Relaxed surfaces of ZrNbGe (I4/mmm)

Miller indices refer to the conventional cell with roughly a = 3.9 Å, c = 14.7 Å. A slab's termination, or an adsorbate's site, needn't be the most stable one. Unless it was free, the lattice is the bulk crystal's, which may come from another functional.

A (001) slab (4 Ge, 4 Nb and 4 Zr atoms), relaxed in r2SCAN:
12
Lattice="3.8647 0 0 0 3.8647 0 0 0 27.7759" pbc="T T F"
Zr 0 0 7.755
Ge 1.932 1.932 8.105
Nb 1.932 0 10.163
Nb 0 1.932 10.163
Ge 1.932 1.932 12.191
Zr 0 0 12.761
Zr 1.932 1.932 15.015
Ge 0 0 15.585
Nb 1.932 0 17.613
Nb 0 1.932 17.613
Ge 0 0 19.671
Zr 1.932 1.932 20.021

A (001) slab with Ge2Zr2 beyond the crystal's formula (4 Ge, 2 Nb and 4 Zr atoms), relaxed in r2SCAN:
10
Lattice="3.8647 0 0 0 3.8647 0 0 0 25.9254" pbc="T T F"
Ge 0 0 7.605
Zr 1.932 1.932 8.098
Zr 0 0 10.38
Ge 1.932 1.932 10.918
Nb 1.932 0 12.963
Nb 0 1.932 12.963
Ge 1.932 1.932 15.008
Zr 0 0 15.546
Zr 1.932 1.932 17.828
Ge 0 0 18.32

A (001) slab with Ge2Nb4 beyond the crystal's formula (8 Ge, 10 Nb and 6 Zr atoms), relaxed in r2SCAN:
24
Lattice="3.8647 0 0 0 7.7294 0 0 0 27.7759" pbc="T T F"
Zr 0 3.863 7.709
Nb 0 0.002 7.986
Ge 1.932 1.918 8.034
Ge 1.932 5.812 8.035
Nb 1.932 0 10.163
Nb 0 1.926 10.162
Nb 1.932 3.865 10.155
Nb 0 5.804 10.16
Ge 1.932 1.931 12.185
Ge 1.932 5.798 12.182
Zr 0 0.003 12.772
Zr 0 3.863 12.76
Zr 1.932 1.934 15.016
Zr 1.932 5.794 15.004
Ge 0 -0.001 15.594
Ge 0 3.866 15.591
Nb 0 1.932 17.621
Nb 1.932 3.871 17.614
Nb 0 5.797 17.613
Nb 1.932 7.723 17.616
Ge 0 3.879 19.742
Ge 0 7.714 19.741
Nb 1.932 5.795 19.79
Zr 1.932 1.934 20.067

A (001) slab with Ge4Zr12 beyond the crystal's formula (8 Ge, 4 Nb and 16 Zr atoms), relaxed in r2SCAN:
28
Lattice="5.4655 0 0 0 5.4655 0 0 0 29.9612" pbc="T T F"
Zr 4.287 1.178 7.382
Zr 1.554 1.554 7.382
Zr 3.911 3.911 7.382
Zr 1.178 4.287 7.382
Ge 2.733 0 9.475
Ge 0 2.733 9.475
Zr 0 0 10.176
Zr 2.733 2.733 10.176
Zr 2.733 0 12.336
Zr 0 2.733 12.336
Ge 0 0 12.964
Ge 2.733 2.733 12.964
Nb 1.366 1.366 14.981
Nb 4.099 1.366 14.981
Nb 1.366 4.099 14.981
Nb 4.099 4.099 14.981
Ge 0 0 16.997
Ge 2.733 2.733 16.997
Zr 2.733 0 17.625
Zr 0 2.733 17.625
Zr 0 0 19.786
Zr 2.733 2.733 19.786
Ge 2.733 0 20.486
Ge 0 2.733 20.486
Zr 1.178 1.178 22.579
Zr 3.911 1.554 22.579
Zr 1.554 3.911 22.579
Zr 4.287 4.287 22.579

A (001) slab with Ge2Nb4 beyond the crystal's formula (4 Ge, 6 Nb and 2 Zr atoms), relaxed in r2SCAN:
12
Lattice="3.8647 0 0 0 3.8647 0 0 0 27.7759" pbc="T T F"
Nb 0 0 7.94
Ge 1.932 1.932 8
Nb 1.932 0 10.159
Nb 0 1.932 10.159
Ge 1.932 1.932 12.176
Zr 0 0 12.765
Zr 1.932 1.932 15.011
Ge 0 0 15.599
Nb 1.932 0 17.617
Nb 0 1.932 17.617
Ge 0 0 19.776
Nb 1.932 1.932 19.836
